Relaxed structures: P-6m2 WN(10-10) on P42/mnm TiO2(100)

5 cells of WN(10-10) on 3 of TiO2(100), with [0001] along [001]; the film is strained by +2.4% and −3.2% in the plane and +0.4% along its normal. The learned potential PET-MAD placed the film on the substrate, for up to three pairs of terminations. DFT then relaxed up to 6 Å on each side of the interface, with the rest of the substrate held and the rest of the film rigid, and the same atoms of each slab alone.

The interface (25 N, 48 O, 24 Ti and 25 W atoms), relaxed in r2SCAN+rVV10:
122
Lattice="2.9574 0 0 0 13.7624 0 0 0 43.2" pbc="T T F"
O 2.956 1.715 6.714
O 2.956 6.302 6.714
O 2.956 10.89 6.714
Ti 1.475 2.211 7.689
Ti 1.475 6.798 7.689
Ti 1.475 11.386 7.689
O 0.003 3.413 8.471
O 0.003 8 8.471
O 0.003 12.588 8.471
O 1.48 1.005 9.058
O 1.48 5.592 9.058
O 1.48 10.18 9.058
Ti 2.948 4.555 9.931
Ti 2.948 9.142 9.931
Ti 2.948 13.73 9.931
O 1.478 3.74 10.826
O 1.478 8.327 10.826
O 1.478 12.915 10.826
O 0.001 1.45 11.34
O 0.001 6.037 11.34
O 0.001 10.625 11.34
Ti 1.479 2.294 12.245
Ti 1.479 6.881 12.245
Ti 1.479 11.469 12.245
O 0 3.192 13.143
O 0 7.779 13.143
O 0 12.367 13.143
O 1.479 0.898 13.64
O 1.479 5.485 13.64
O 1.479 10.073 13.64
Ti 0 0 14.538
Ti 0 4.588 14.538
Ti 0 9.175 14.538
O 1.479 3.689 15.436
O 1.479 8.277 15.436
O 1.479 12.864 15.436
O 0 1.396 15.934
O 0 5.983 15.934
O 0 10.571 15.934
Ti 1.479 2.294 16.832
Ti 1.479 6.881 16.832
Ti 1.479 11.469 16.832
O 0 3.192 17.73
O 0 7.779 17.73
O 0 12.367 17.73
O 1.479 0.898 18.228
O 1.479 5.485 18.228
O 1.479 10.073 18.228
Ti 0 0 19.126
Ti 0 4.588 19.126
Ti 0 9.175 19.126
O 1.48 3.724 19.963
O 1.483 8.278 20.046
O 1.482 12.869 20.066
O 0.002 1.457 20.424
O 0 10.576 20.603
O 0.001 5.928 20.654
Ti 1.49 2.367 21.302
Ti 1.477 11.447 21.431
Ti 1.483 6.789 21.567
O 0.003 3.266 22.204
O 0.003 7.818 22.354
O 0.002 12.434 22.379
O 1.477 1.018 22.622
O 1.478 10.241 22.991
O 1.48 5.464 23.107
Ti 2.954 0.115 23.47
Ti 0.01 9.15 23.738
Ti 2.93 4.301 23.838
O 1.48 3.141 24.424
O 1.479 8.232 24.511
O 1.479 13.514 24.608
N 0.01 9.764 25.912
N 2.947 4.366 25.975
N 0.035 1.454 26.077
N 0.001 6.906 26.174
N 0.016 12.343 26.267
W 1.556 2.801 26.504
W 1.571 0.014 26.649
W 1.556 8.302 26.574
W 1.44 5.601 26.791
W 1.48 11.023 26.783
N 2.515 2.816 28.391
N 2.513 0.089 28.486
N 2.588 5.547 28.516
N 2.529 8.336 28.459
N 2.525 11.04 28.547
W 1.062 1.448 29.196
W 1.089 4.164 29.203
W 1.141 6.945 29.228
W 1.069 9.683 29.234
W 1.126 12.449 29.237
N 2.653 1.425 30.873
N 2.653 4.178 30.873
N 2.653 6.93 30.873
N 2.653 9.683 30.873
N 2.653 12.435 30.873
W 1.176 0.051 31.708
W 1.176 2.803 31.708
W 1.176 5.556 31.708
W 1.176 8.308 31.708
W 1.176 11.061 31.708
N 2.662 0.049 33.335
N 2.662 2.801 33.335
N 2.662 5.554 33.335
N 2.662 8.306 33.335
N 2.662 11.059 33.335
W 1.187 1.425 34.187
W 1.187 4.177 34.187
W 1.187 6.929 34.187
W 1.187 9.682 34.187
W 1.187 12.434 34.187
N 2.657 1.424 35.842
N 2.657 4.176 35.842
N 2.657 6.929 35.842
N 2.657 9.681 35.842
N 2.657 12.434 35.842
W 1.174 0.047 36.564
W 1.174 2.799 36.564
W 1.174 5.552 36.564
W 1.174 8.304 36.564
W 1.174 11.057 36.564

The strained slab of P-6m2 WN(10-10) alone (25 N and 25 W atoms), relaxed in r2SCAN+rVV10:
50
Lattice="2.9574 0 0 0 13.7624 0 0 0 24" pbc="T T F"
N 2.942 1.354 6.736
N 2.941 4.106 6.736
N 2.942 6.859 6.736
N 2.942 9.611 6.736
N 2.941 12.364 6.736
W 1.463 2.73 7.455
W 1.463 5.483 7.455
W 1.463 8.235 7.455
W 1.463 10.988 7.455
W 1.463 13.74 7.455
N 2.941 2.73 9.122
N 2.942 5.483 9.122
N 2.941 8.235 9.122
N 2.942 10.988 9.122
N 2.942 13.74 9.122
W 1.46 1.354 9.893
W 1.463 4.106 9.893
W 1.462 6.859 9.893
W 1.461 9.611 9.893
W 1.464 12.364 9.893
N 2.938 1.354 11.548
N 2.938 4.106 11.548
N 2.938 6.859 11.548
N 2.938 9.611 11.548
N 2.938 12.364 11.548
W 1.462 2.731 12.383
W 1.462 5.484 12.383
W 1.462 8.236 12.383
W 1.462 10.989 12.383
W 1.462 13.741 12.383
N 2.947 2.73 14.01
N 2.947 5.482 14.01
N 2.947 8.235 14.01
N 2.947 10.987 14.01
N 2.947 13.739 14.01
W 1.472 1.353 14.862
W 1.472 4.105 14.862
W 1.472 6.858 14.862
W 1.472 9.61 14.862
W 1.472 12.363 14.862
N 2.942 1.352 16.517
N 2.942 4.105 16.517
N 2.942 6.857 16.517
N 2.942 9.61 16.517
N 2.942 12.362 16.517
W 1.46 2.728 17.239
W 1.46 5.48 17.239
W 1.46 8.233 17.239
W 1.46 10.985 17.239
W 1.46 13.738 17.239
